Relaxed structures from a DFT study of these cases:
- RuO4 adsorbed on a full inhibitor layer of 1,2,4-triazole (bound by triazole → C2H2N3* + ½ H2; 5.4 per nm²) on bare Cu(111)
- the reaction RuO4 → RuO3* + O* at a full inhibitor layer of 1,2,4-triazole (bound by triazole → C2H2N3* + ½ H2; 5.4 per nm²) on bare Cu(111)
- the reaction RuO4 → RuO4* (between the inhibitors) at a full inhibitor layer of 1,2,4-triazole (bound by triazole → C2H2N3* + ½ H2; 5.4 per nm²) on bare Cu(111)
- the reaction [C2HN3]H* + RuO4 → [C2HN3]ORuO2(OH)* at a full inhibitor layer of 1,2,4-triazole (bound by triazole → C2H2N3* + ½ H2; 5.4 per nm²) on bare Cu(111)
- RuO4 adsorbed on a full inhibitor layer of 1,2,4-triazole (bound by triazole → C2H2N3* + ½ H2; 5.4 per nm²), less one molecule per cell, on bare Cu(111)
- the reaction RuO4 → RuO3* + O* at a full inhibitor layer of 1,2,4-triazole (bound by triazole → C2H2N3* + ½ H2; 5.4 per nm²), less one molecule per cell, on bare Cu(111)

They can include metastable forms and reference structures, such as a clean host or a free molecule. Learned potentials proposed many of the starting structures, and made any amorphous part.

A slab (C14Cu108H14N21O4Ru), relaxed in r2SCAN+rVV10 with the first 54 atoms held:
162
Lattice="13.0813 0 0 -6.5407 11.3288 0 0 0 22.5" pbc="T T F"
Cu 2.907 0 6
Cu 7.267 0 6
Cu 11.628 0 6
Cu 0.727 1.259 6
Cu 5.087 1.259 6
Cu 9.448 1.259 6
Cu -1.454 2.518 6
Cu 2.907 2.518 6
Cu 7.267 2.518 6
Cu 0.727 3.776 6
Cu 5.087 3.776 6
Cu 9.448 3.776 6
Cu -1.454 5.035 6
Cu 2.907 5.035 6
Cu 7.267 5.035 6
Cu -3.634 6.294 6
Cu 0.727 6.294 6
Cu 5.087 6.294 6
Cu -1.454 7.553 6
Cu 2.907 7.553 6
Cu 7.267 7.553 6
Cu -3.634 8.811 6
Cu 0.727 8.811 6
Cu 5.087 8.811 6
Cu -5.814 10.07 6
Cu -1.453 10.07 6
Cu 2.907 10.07 6
Cu 1.454 0 8.056
Cu 5.814 0 8.056
Cu 10.174 0 8.056
Cu -0.727 1.259 8.056
Cu 3.634 1.259 8.056
Cu 7.994 1.259 8.056
Cu 1.454 2.518 8.056
Cu 5.814 2.518 8.056
Cu 10.174 2.518 8.056
Cu -0.727 3.776 8.056
Cu 3.634 3.776 8.056
Cu 7.994 3.776 8.056
Cu -2.907 5.035 8.056
Cu 1.454 5.035 8.056
Cu 5.814 5.035 8.056
Cu -0.727 6.294 8.056
Cu 3.634 6.294 8.056
Cu 7.994 6.294 8.056
Cu -2.907 7.553 8.056
Cu 1.454 7.553 8.056
Cu 5.814 7.553 8.056
Cu -5.087 8.811 8.056
Cu -0.727 8.811 8.056
Cu 3.634 8.811 8.056
Cu -2.907 10.07 8.056
Cu 1.454 10.07 8.056
Cu 5.814 10.07 8.056
Cu 8.728 0 10.072
Cu 2.161 1.241 10.06
Cu 6.526 1.248 10.094
Cu -0.022 2.497 10.112
Cu 4.362 2.517 10.082
Cu 6.516 3.747 10.119
Cu 10.889 3.75 10.149
Cu 2.154 3.797 10.086
Cu -0.042 5.03 10.129
Cu 8.746 5.014 10.09
Cu 2.163 6.248 10.142
Cu -2.185 6.293 10.067
Cu 6.541 6.292 10.081
Cu 0.015 7.55 10.098
Cu 4.36 7.52 10.104
Cu -2.205 8.823 10.099
Cu 2.164 8.791 10.082
Cu 6.524 8.771 10.104
Cu -4.361 10.045 10.09
Cu -0.005 10.041 10.133
Cu 4.378 10.049 10.117
Cu -2.182 11.314 10.117
Cu 6.515 11.315 10.093
Cu 10.885 1.238 10.156
Cu 8.711 2.501 10.152
Cu 4.318 5.006 10.159
Cu 8.715 7.542 10.162
Cu 2.882 2.561 11.977
Cu 7.305 5.022 12.021
Cu -1.445 7.604 12.022
Cu 7.25 10.014 12.042
Cu 7.278 0.004 12.066
Cu 0.71 1.208 12.12
Cu 5.073 1.238 12.141
Cu 0.657 3.782 12.119
Cu -3.595 6.322 12.139
Cu 5.145 6.257 12.106
Cu 2.902 7.534 12.069
Cu 2.901 10.046 12.052
Cu -3.651 11.296 12.106
Cu 9.475 1.173 12.194
Cu 7.19 2.525 12.183
Cu -1.466 2.557 12.182
Cu 9.374 3.696 12.191
Cu -1.482 5.088 12.169
Cu 0.661 6.281 12.151
Cu 7.326 7.515 12.215
Cu -3.653 8.817 12.22
Cu 5.015 8.772 12.171
Cu 0.783 8.863 12.229
Cu -1.385 10.095 12.181
Cu 5.101 11.228 12.206
Cu 5.072 3.789 12.253
Cu 2.812 5.1 12.479
O 4.294 2.37 13.548
O 2.013 0.891 13.58
O 1.814 3.567 13.619
N -2.691 5.527 13.834
N 5.075 5.379 13.885
N 11.974 0.551 14.033
N 8.73 1.213 14.018
N 7.519 1.87 14.011
N 11.881 1.923 14.01
N 9.664 4.364 14.039
N 0.706 6.82 14.018
N 5.501 8.413 14.017
N -1.922 9.856 14.037
N 6.783 7.914 14.075
N 0.933 8.176 14.079
N -3.212 9.367 14.069
N 3.759 5.427 14.28
Ru 2.73 2.267 14.66
H 6.826 4.695 14.882
C 5.758 4.855 14.921
C -2.529 6.072 15.058
C 7.023 1.735 15.245
C -0.854 2.33 15.232
H -2.004 7.004 15.212
C -1.706 10.389 15.243
C 12.386 0.243 15.269
C 8.87 0.733 15.255
C 9.459 4.302 15.348
C 0.765 6.384 15.276
C 6.96 7.542 15.346
C 5.008 8.295 15.251
C -3.668 9.667 15.29
C 1.113 8.448 15.373
H 6.074 2.158 15.542
H -0.85 3.371 15.517
C 3.757 4.934 15.523
H 0.627 5.344 15.528
H 4.003 8.597 15.507
H -0.766 10.841 15.521
H 9.744 0.179 15.566
H -4.668 9.436 15.613
H 6.022 10.558 15.59
H 7.879 7.1 15.704
H 1.3 9.447 15.74
H 8.931 3.49 15.826
N 7.836 1.037 16.049
N -0.544 1.317 16.047
N 4.979 4.568 15.952
N 9.992 5.346 16.016
H 2.873 4.894 16.139
N 5.889 7.777 16.112
N -2.762 10.283 16.051
N 1.015 7.363 16.151
O 2.71 2.125 16.307

A slab (C14Cu108H14N21O4Ru), relaxed in r2SCAN+rVV10 with the first 54 atoms held:
162
Lattice="13.0813 0 0 -6.5407 11.3288 0 0 0 22.5" pbc="T T F"
Cu 2.907 0 6
Cu 7.267 0 6
Cu 11.628 0 6
Cu 0.727 1.259 6
Cu 5.087 1.259 6
Cu 9.448 1.259 6
Cu -1.454 2.518 6
Cu 2.907 2.518 6
Cu 7.267 2.518 6
Cu 0.727 3.776 6
Cu 5.087 3.776 6
Cu 9.448 3.776 6
Cu -1.454 5.035 6
Cu 2.907 5.035 6
Cu 7.267 5.035 6
Cu -3.634 6.294 6
Cu 0.727 6.294 6
Cu 5.087 6.294 6
Cu -1.454 7.553 6
Cu 2.907 7.553 6
Cu 7.267 7.553 6
Cu -3.634 8.811 6
Cu 0.727 8.811 6
Cu 5.087 8.811 6
Cu -5.814 10.07 6
Cu -1.453 10.07 6
Cu 2.907 10.07 6
Cu 1.454 0 8.056
Cu 5.814 0 8.056
Cu 10.174 0 8.056
Cu -0.727 1.259 8.056
Cu 3.634 1.259 8.056
Cu 7.994 1.259 8.056
Cu 1.454 2.518 8.056
Cu 5.814 2.518 8.056
Cu 10.174 2.518 8.056
Cu -0.727 3.776 8.056
Cu 3.634 3.776 8.056
Cu 7.994 3.776 8.056
Cu -2.907 5.035 8.056
Cu 1.454 5.035 8.056
Cu 5.814 5.035 8.056
Cu -0.727 6.294 8.056
Cu 3.634 6.294 8.056
Cu 7.994 6.294 8.056
Cu -2.907 7.553 8.056
Cu 1.454 7.553 8.056
Cu 5.814 7.553 8.056
Cu -5.087 8.811 8.056
Cu -0.727 8.811 8.056
Cu 3.634 8.811 8.056
Cu -2.907 10.07 8.056
Cu 1.454 10.07 8.056
Cu 5.814 10.07 8.056
Cu 8.723 0.011 10.069
Cu 2.164 1.221 10.053
Cu 10.901 1.246 10.145
Cu 6.531 1.258 10.09
Cu -0.004 2.506 10.113
Cu 4.375 2.514 10.065
Cu 10.886 3.747 10.128
Cu 2.161 3.771 10.051
Cu 6.549 3.764 10.15
Cu -0.016 5.031 10.125
Cu 4.352 5.012 10.113
Cu -2.203 6.291 10.069
Cu 2.16 6.269 10.095
Cu 0.009 7.546 10.112
Cu 4.356 7.522 10.106
Cu -2.209 8.814 10.107
Cu 2.154 8.807 10.072
Cu 6.515 8.762 10.098
Cu -4.364 10.044 10.088
Cu -0.011 10.045 10.138
Cu 4.372 10.06 10.111
Cu -2.182 11.309 10.125
Cu 6.517 11.317 10.092
Cu 8.72 2.513 10.159
Cu 8.717 5.02 10.158
Cu 6.538 6.271 10.166
Cu 8.698 7.537 10.177
Cu 2.875 2.5 11.955
Cu -1.451 7.58 12.039
Cu 7.235 10.015 12.03
Cu 2.878 10.055 12.044
Cu 7.267 0.004 12.075
Cu 0.721 1.204 12.125
Cu 5.076 1.222 12.136
Cu 2.847 5.036 12.138
Cu -1.465 5.063 12.096
Cu 2.844 7.539 12.051
Cu 4.964 8.783 12.147
Cu -3.662 11.287 12.138
Cu 9.523 1.174 12.159
Cu 7.241 2.486 12.19
Cu -1.42 2.561 12.175
Cu 5.054 3.747 12.171
Cu 9.454 3.699 12.214
Cu 0.691 3.779 12.161
Cu 7.314 5 12.203
Cu 0.67 6.264 12.191
Cu 4.967 6.264 12.165
Cu -3.599 6.355 12.172
Cu 7.255 7.535 12.239
Cu -3.686 8.828 12.206
Cu 0.754 8.864 12.231
Cu -1.4 10.077 12.192
Cu 5.109 11.234 12.211
O 2.121 1.124 13.544
O 2.113 3.842 13.544
O 4.473 2.423 13.566
N 5.254 5.424 13.924
N -3.022 5.723 13.936
N 12.096 0.563 14.03
N 8.853 1.139 14
N 7.584 1.674 13.97
N -0.981 1.94 13.983
N 6.545 4.943 14.018
N 5.413 8.542 14.01
N -3.279 9.438 14.043
N 9.78 4.376 14.053
N 0.849 6.828 14.053
N 6.683 8.017 14.088
N 0.951 8.2 14.08
N -1.95 9.814 14.052
Ru 2.895 2.475 14.645
C -0.465 2.341 15.149
C 4.703 5.225 15.129
C 12.613 0.251 15.226
C 9.006 0.639 15.226
C 7.07 1.455 15.186
C -2.625 6.122 15.153
C 4.916 8.491 15.245
C -3.748 9.779 15.249
C 10.017 4.079 15.33
C 6.661 4.502 15.271
C 1.021 6.427 15.315
C -1.729 10.325 15.265
H -0.354 3.384 15.404
H 3.692 5.528 15.36
H -2.326 7.14 15.359
C 6.85 7.696 15.375
C 1.177 8.516 15.358
H 9.918 0.16 15.546
H 6.079 1.785 15.459
H 3.917 8.823 15.487
H -4.773 9.63 15.54
H 1.001 5.386 15.6
H 6.188 10.563 15.564
H -0.762 10.685 15.579
H 9.883 3.087 15.732
H 7.574 4.083 15.656
H 7.756 7.244 15.749
H 1.295 9.536 15.697
N 7.922 0.818 15.996
N -0.151 1.323 15.955
N 5.547 4.657 15.99
N -2.645 5.132 16.046
N -2.818 10.318 16.039
N 5.785 7.988 16.129
N 1.226 7.445 16.157
O 2.894 2.562 16.293

A slab (C14Cu108H14N21), relaxed in r2SCAN+rVV10 with the first 54 atoms held:
157
Lattice="13.0813 0 0 -6.5407 11.3288 0 0 0 25" pbc="T T F"
Cu 2.907 0 6
Cu 7.267 0 6
Cu 11.628 0 6
Cu 0.727 1.259 6
Cu 5.087 1.259 6
Cu 9.448 1.259 6
Cu -1.454 2.518 6
Cu 2.907 2.518 6
Cu 7.267 2.518 6
Cu 0.727 3.776 6
Cu 5.087 3.776 6
Cu 9.448 3.776 6
Cu -1.454 5.035 6
Cu 2.907 5.035 6
Cu 7.267 5.035 6
Cu -3.634 6.294 6
Cu 0.727 6.294 6
Cu 5.087 6.294 6
Cu -1.454 7.553 6
Cu 2.907 7.553 6
Cu 7.267 7.553 6
Cu -3.634 8.811 6
Cu 0.727 8.811 6
Cu 5.087 8.811 6
Cu -5.814 10.07 6
Cu -1.453 10.07 6
Cu 2.907 10.07 6
Cu 1.454 0 8.056
Cu 5.814 0 8.056
Cu 10.174 0 8.056
Cu -0.727 1.259 8.056
Cu 3.634 1.259 8.056
Cu 7.994 1.259 8.056
Cu 1.454 2.518 8.056
Cu 5.814 2.518 8.056
Cu 10.174 2.518 8.056
Cu -0.727 3.776 8.056
Cu 3.634 3.776 8.056
Cu 7.994 3.776 8.056
Cu -2.907 5.035 8.056
Cu 1.454 5.035 8.056
Cu 5.814 5.035 8.056
Cu -0.727 6.294 8.056
Cu 3.634 6.294 8.056
Cu 7.994 6.294 8.056
Cu -2.907 7.553 8.056
Cu 1.454 7.553 8.056
Cu 5.814 7.553 8.056
Cu -5.087 8.811 8.056
Cu -0.727 8.811 8.056
Cu 3.634 8.811 8.056
Cu -2.907 10.07 8.056
Cu 1.454 10.07 8.056
Cu 5.814 10.07 8.056
Cu 2.172 3.746 10.049
Cu 8.723 0.009 10.076
Cu 2.164 1.217 10.12
Cu 6.532 1.262 10.075
Cu -0.018 2.501 10.058
Cu 4.364 2.528 10.09
Cu 10.887 3.737 10.116
Cu -0.014 5.042 10.095
Cu 4.362 5.027 10.075
Cu -2.2 6.287 10.073
Cu 2.149 6.273 10.077
Cu 0.017 7.542 10.124
Cu 4.359 7.514 10.104
Cu -2.192 8.815 10.107
Cu 2.156 8.803 10.072
Cu 6.518 8.77 10.106
Cu -0.009 10.047 10.14
Cu 4.372 10.046 10.116
Cu -4.374 10.054 10.075
Cu -2.194 11.294 10.108
Cu 6.511 11.325 10.102
Cu 10.887 1.239 10.159
Cu 8.71 2.51 10.173
Cu 6.545 3.772 10.155
Cu 8.727 5.024 10.155
Cu 6.546 6.281 10.172
Cu 8.71 7.542 10.172
Cu 0.743 3.772 12.048
Cu 2.828 4.995 12.047
Cu 2.838 7.502 12.042
Cu -1.438 7.575 12.048
Cu 2.868 10.039 12.048
Cu 7.23 10.059 12.034
Cu 7.262 0.016 12.065
Cu 0.729 1.282 12.131
Cu 5.022 1.264 12.06
Cu 2.871 2.508 12.098
Cu -1.441 5.03 12.065
Cu 2.835 0.025 12.189
Cu 9.504 1.184 12.199
Cu -1.391 2.535 12.163
Cu 7.17 2.508 12.192
Cu 4.971 3.747 12.165
Cu 9.489 3.692 12.204
Cu 7.37 5.03 12.184
Cu 0.684 6.213 12.24
Cu 4.978 6.232 12.179
Cu -3.57 6.39 12.2
Cu 7.306 7.578 12.229
Cu 4.957 8.728 12.159
Cu 0.762 8.842 12.232
Cu -3.638 8.88 12.153
Cu -1.367 10.084 12.203
Cu 5.061 11.186 12.207
N -0.563 1.745 13.842
N 5.272 5.007 13.821
N -3.416 10.262 13.88
N 8.774 1.188 14.039
N 7.5 1.708 13.967
N 9.872 4.36 14.026
N 6.64 4.902 14.013
N -3.141 5.737 14.001
N 5.404 8.342 14.013
N 12.056 0.46 14.058
N 0.731 6.835 14.105
N 6.749 8.057 14.081
N 0.906 8.198 14.095
N -2.05 10.107 14.061
C -0.053 2.148 15.021
C 4.723 4.771 15.033
C 6.907 1.383 15.121
H 0.383 3.128 15.147
C -3.934 10.323 15.121
C 8.844 0.595 15.231
C 10.284 4.007 15.247
H 3.654 4.795 15.19
C -2.689 6.099 15.206
C 12.325 0.203 15.336
C 6.795 4.616 15.298
C 4.947 8.259 15.262
H -4.989 10.46 15.299
H 5.893 1.673 15.355
C 0.906 6.458 15.374
C 6.997 7.845 15.376
C 1.181 8.533 15.359
C -1.869 10.08 15.376
H -2.523 7.133 15.478
H 3.906 8.408 15.514
H 9.735 0.093 15.574
H 10.327 2.977 15.567
H 0.804 5.434 15.699
H 7.979 7.595 15.747
H 1.354 9.554 15.667
H 7.763 4.475 15.753
H -0.897 9.976 15.832
H 5.553 10.587 15.807
N 7.711 0.695 15.938
N -0.159 1.228 15.971
N 5.629 4.523 15.965
N -2.472 5.055 16.013
N 5.91 7.97 16.145
N -3.014 10.209 16.07
N 1.187 7.482 16.186

A slab (C14Cu108H14N21), relaxed in r2SCAN+rVV10 with the first 54 atoms held:
157
Lattice="13.0813 0 0 -6.5407 11.3288 0 0 0 25" pbc="T T F"
Cu 2.907 0 6
Cu 7.267 0 6
Cu 11.628 0 6
Cu 0.727 1.259 6
Cu 5.087 1.259 6
Cu 9.448 1.259 6
Cu -1.454 2.518 6
Cu 2.907 2.518 6
Cu 7.267 2.518 6
Cu 0.727 3.776 6
Cu 5.087 3.776 6
Cu 9.448 3.776 6
Cu -1.454 5.035 6
Cu 2.907 5.035 6
Cu 7.267 5.035 6
Cu -3.634 6.294 6
Cu 0.727 6.294 6
Cu 5.087 6.294 6
Cu -1.454 7.553 6
Cu 2.907 7.553 6
Cu 7.267 7.553 6
Cu -3.634 8.811 6
Cu 0.727 8.811 6
Cu 5.087 8.811 6
Cu -5.814 10.07 6
Cu -1.453 10.07 6
Cu 2.907 10.07 6
Cu 1.454 0 8.056
Cu 5.814 0 8.056
Cu 10.174 0 8.056
Cu -0.727 1.259 8.056
Cu 3.634 1.259 8.056
Cu 7.994 1.259 8.056
Cu 1.454 2.518 8.056
Cu 5.814 2.518 8.056
Cu 10.174 2.518 8.056
Cu -0.727 3.776 8.056
Cu 3.634 3.776 8.056
Cu 7.994 3.776 8.056
Cu -2.907 5.035 8.056
Cu 1.454 5.035 8.056
Cu 5.814 5.035 8.056
Cu -0.727 6.294 8.056
Cu 3.634 6.294 8.056
Cu 7.994 6.294 8.056
Cu -2.907 7.553 8.056
Cu 1.454 7.553 8.056
Cu 5.814 7.553 8.056
Cu -5.087 8.811 8.056
Cu -0.727 8.811 8.056
Cu 3.634 8.811 8.056
Cu -2.907 10.07 8.056
Cu 1.454 10.07 8.056
Cu 5.814 10.07 8.056
Cu 2.186 1.223 10.14
Cu 6.502 1.238 10.115
Cu 10.892 1.235 10.118
Cu 0.013 2.488 10.077
Cu 4.366 2.511 10.102
Cu 8.7 2.495 10.1
Cu 2.188 3.732 10.09
Cu 6.537 3.771 10.133
Cu 10.885 3.766 10.07
Cu -0.01 5.012 10.051
Cu 4.372 5.025 10.116
Cu 8.704 5.036 10.106
Cu -2.201 6.281 10.08
Cu 2.175 6.281 10.065
Cu 4.328 7.534 10.089
Cu 8.719 7.535 10.146
Cu 0.008 7.552 10.066
Cu -2.19 8.814 10.093
Cu 2.19 8.825 10.104
Cu 6.519 8.779 10.119
Cu -4.404 10.047 10.109
Cu 4.347 10.053 10.138
Cu -6.537 11.322 10.096
Cu -2.199 11.298 10.133
Cu 8.713 0.001 10.152
Cu 6.539 6.274 10.153
Cu 0.008 10.067 10.158
Cu 7.228 2.489 12.109
Cu -1.417 2.569 12.074
Cu 0.733 3.804 12.108
Cu 9.486 3.774 12.072
Cu -1.421 5.008 12.096
Cu 2.856 5.009 12.081
Cu 0.669 6.219 12.064
Cu 5.009 6.3 12.149
Cu -1.419 7.523 12.057
Cu 2.783 7.457 12.124
Cu 0.72 8.749 12.129
Cu 4.957 8.748 12.13
Cu -3.635 8.815 12.131
Cu 7.144 10.023 12.149
Cu 5.09 11.32 12.128
Cu 7.221 0.031 12.193
Cu 4.978 1.225 12.159
Cu 9.568 1.328 12.187
Cu 0.734 1.367 12.165
Cu 2.889 2.521 12.152
Cu 5.091 3.859 12.167
Cu 7.281 4.984 12.202
Cu -3.517 6.312 12.181
Cu 7.353 7.539 12.176
Cu -1.366 10.018 12.175
Cu 2.907 10.138 12.207
Cu -3.739 11.258 12.169
N 5.275 7.513 13.827
N 1.886 8.282 13.803
N 7.548 1.004 13.934
N 4.187 2.062 13.884
N -3.393 10.109 13.876
N 6.316 10.898 13.869
N 0.386 0.802 14.019
N 8.879 1.363 14.016
N 4.78 3.304 14.033
N 8.096 4.91 14.022
N 9.232 5.69 13.998
N 6.642 7.611 14.024
N -2.022 9.989 14.031
N 2.549 9.462 14.086
C 4.759 7.238 15.043
C 1.373 7.86 14.978
C 3.63 1.793 15.081
H 0.796 6.948 15.053
C -3.909 9.805 15.084
C 5.719 10.655 15.053
C 7.095 1.047 15.199
C 9.723 5.658 15.238
H 3.703 7.085 15.204
H 5.16 9.753 15.241
H 3.088 0.882 15.276
C 0.112 1.193 15.259
C 9.114 1.602 15.303
C 4.531 3.673 15.286
C 7.992 4.479 15.283
C 6.83 7.4 15.32
C -1.832 9.623 15.294
H -4.97 9.825 15.277
C 2.391 9.645 15.393
H 6.073 0.81 15.455
H -2.463 6.192 15.518
H 7.193 3.838 15.616
H 10.08 1.914 15.673
H 0.466 2.129 15.663
H 4.874 4.611 15.698
H -0.849 9.452 15.712
H 7.806 7.407 15.781
N 12.448 0.302 15.937
H 2.803 10.487 15.925
N 3.825 2.758 15.973
N 5.686 7.163 15.989
N 1.665 8.673 15.983
N -2.98 9.502 15.984
N 8.032 1.407 16.073
N 8.981 4.921 16.069

A slab (C14Cu108H14N21O4Ru), relaxed in r2SCAN+rVV10 with the first 54 atoms held:
162
Lattice="13.0813 0 0 -6.5407 11.3288 0 0 0 22.5" pbc="T T F"
Cu 2.907 0 6
Cu 7.267 0 6
Cu 11.628 0 6
Cu 0.727 1.259 6
Cu 5.087 1.259 6
Cu 9.448 1.259 6
Cu -1.454 2.518 6
Cu 2.907 2.518 6
Cu 7.267 2.518 6
Cu 0.727 3.776 6
Cu 5.087 3.776 6
Cu 9.448 3.776 6
Cu -1.454 5.035 6
Cu 2.907 5.035 6
Cu 7.267 5.035 6
Cu -3.634 6.294 6
Cu 0.727 6.294 6
Cu 5.087 6.294 6
Cu -1.454 7.553 6
Cu 2.907 7.553 6
Cu 7.267 7.553 6
Cu -3.634 8.811 6
Cu 0.727 8.811 6
Cu 5.087 8.811 6
Cu -5.814 10.07 6
Cu -1.453 10.07 6
Cu 2.907 10.07 6
Cu 1.454 0 8.056
Cu 5.814 0 8.056
Cu 10.174 0 8.056
Cu -0.727 1.259 8.056
Cu 3.634 1.259 8.056
Cu 7.994 1.259 8.056
Cu 1.454 2.518 8.056
Cu 5.814 2.518 8.056
Cu 10.174 2.518 8.056
Cu -0.727 3.776 8.056
Cu 3.634 3.776 8.056
Cu 7.994 3.776 8.056
Cu -2.907 5.035 8.056
Cu 1.454 5.035 8.056
Cu 5.814 5.035 8.056
Cu -0.727 6.294 8.056
Cu 3.634 6.294 8.056
Cu 7.994 6.294 8.056
Cu -2.907 7.553 8.056
Cu 1.454 7.553 8.056
Cu 5.814 7.553 8.056
Cu -5.087 8.811 8.056
Cu -0.727 8.811 8.056
Cu 3.634 8.811 8.056
Cu -2.907 10.07 8.056
Cu 1.454 10.07 8.056
Cu 5.814 10.07 8.056
Cu 0.023 5.003 10.045
Cu -2.215 6.313 10.044
Cu 13.076 0.004 10.088
Cu 2.193 1.229 10.126
Cu 6.514 1.232 10.117
Cu 10.9 1.239 10.142
Cu -0.009 2.511 10.124
Cu 4.371 2.504 10.112
Cu 8.716 2.501 10.114
Cu 2.177 3.743 10.091
Cu 10.874 3.749 10.062
Cu 6.541 3.773 10.118
Cu 4.378 5.021 10.128
Cu 8.725 5.019 10.13
Cu 2.175 6.273 10.092
Cu 6.552 6.27 10.149
Cu -0.005 7.542 10.087
Cu 4.333 7.531 10.084
Cu 8.698 7.554 10.124
Cu -2.187 8.808 10.114
Cu 2.185 8.823 10.087
Cu 6.512 8.783 10.115
Cu -4.406 10.061 10.097
Cu 4.345 10.054 10.137
Cu -2.196 11.305 10.131
Cu 0.007 10.069 10.15
Cu 2.172 11.322 10.15
Cu -1.476 5.041 11.911
Cu 0.747 1.305 12.134
Cu 7.255 2.489 12.089
Cu 2.927 5.06 12.136
Cu 0.705 6.253 12.109
Cu 5.046 6.296 12.141
Cu -3.593 6.37 12.122
Cu 2.818 7.49 12.103
Cu -1.456 7.558 12.135
Cu 4.977 8.749 12.132
Cu -3.667 8.844 12.116
Cu 0.745 8.776 12.116
Cu 7.152 10.033 12.125
Cu 7.23 0.016 12.217
Cu 5.012 1.196 12.162
Cu 9.52 1.285 12.174
Cu -1.428 2.55 12.172
Cu 2.915 2.463 12.151
Cu 5.139 3.821 12.187
Cu 9.452 3.769 12.187
Cu 7.284 4.988 12.2
Cu 7.319 7.567 12.19
Cu -1.356 10.01 12.159
Cu 2.92 10.114 12.205
Cu -3.714 11.274 12.177
Cu 5.084 11.308 12.156
Cu 0.709 3.784 12.254
O 2.287 3.795 13.312
O -0.804 6.149 13.471
O 10.852 3.466 13.749
N 5.245 7.476 13.82
N 1.852 8.276 13.802
N -3.378 10.077 13.853
N 6.195 10.965 13.87
N 0.442 0.77 13.995
N 7.61 0.76 14.025
N 8.893 1.261 14.02
N 4.642 1.896 13.973
N 8.138 4.977 13.997
N 9.151 5.91 13.979
N -2.012 9.898 14.006
N 5.116 3.186 14.052
N 6.602 7.636 14.052
N 2.592 9.418 14.068
Ru -0.76 4.395 14.313
C 4.706 7.191 15.024
C 1.376 7.864 14.998
C 4.04 1.666 15.146
H 0.757 6.985 15.097
C -3.91 9.762 15.051
C 5.811 10.665 15.127
C 9.64 5.939 15.219
H 3.656 6.976 15.154
H -4.968 9.819 15.245
C 7.225 0.787 15.306
C 0.474 1.051 15.292
C 9.178 1.555 15.289
C 4.765 3.623 15.264
C 8.1 4.517 15.256
C -1.841 9.489 15.258
H 3.567 0.728 15.387
C 6.76 7.45 15.357
C 2.502 9.593 15.381
H 5.188 9.813 15.351
H -2.645 6.605 15.512
H 6.254 0.454 15.631
H 10.118 1.989 15.59
H 7.404 3.759 15.579
O 0.289 4.205 15.58
H 5.008 4.612 15.621
H 1.025 1.892 15.69
H -0.868 9.265 15.673
H 7.717 7.509 15.851
N -2.995 9.398 15.943
H 2.97 10.413 15.9
N 12.838 0.181 16.029
N 4.109 2.704 15.979
N 9.008 5.094 16.044
N 5.607 7.173 15.995
N 1.755 8.654 15.993
N 8.167 1.27 16.119
